Relaxed crystal structures

YCoGa2 (Cmmm), relaxed in r2SCAN+rVV10:
{"group": "Cmmm", "cell": {"a": 4.047, "b": 17.61, "c": 3.987}, "sites": [["Y", "4i", 0, 0.3551, 0], ["Co", "4j", 0, 0.0737, 0.5], ["Ga", "2a", 0, 0, 0], ["Ga", "2c", 0.5, 0, 0.5], ["Ga", "4j", 0, 0.2088, 0.5]]}

Y3Se2S (Immm), relaxed in r2SCAN+rVV10:
{"group": "Immm", "cell": {"a": 3.996, "b": 5.653, "c": 12.095}, "sites": [["Y", "2a", 0, 0, 0], ["Y", "4i", 0, 0, 0.348], ["Se", "4j", 0.5, 0, 0.1716], ["S", "2d", 0.5, 0, 0.5]]}

Y2NiZn (P21/m), relaxed in r2SCAN+rVV10:
{"group": "P2_1/m", "cell": {"a": 5.781, "b": 4.381, "c": 7.294, "beta": 112.4}, "sites": [["Y", "2e", 0.1796, 0.25, 0.4176], ["Y", "2e", 0.7167, 0.25, 0.9284], ["Ni", "2e", 0.1622, 0.25, 0.7894], ["Zn", "2e", 0.631, 0.25, 0.2924]]}

Y2ScS3 (P-3m1), relaxed in r2SCAN+rVV10:
{"group": "P-3m1", "cell": {"a": 3.828, "c": 9.351}, "sites": [["Y", "2d", "1/3", "2/3", 0.3268], ["Sc", "1a", 0, 0, 0], ["S", "1b", 0, 0, 0.5], ["S", "2d", "1/3", "2/3", 0.8474]]}
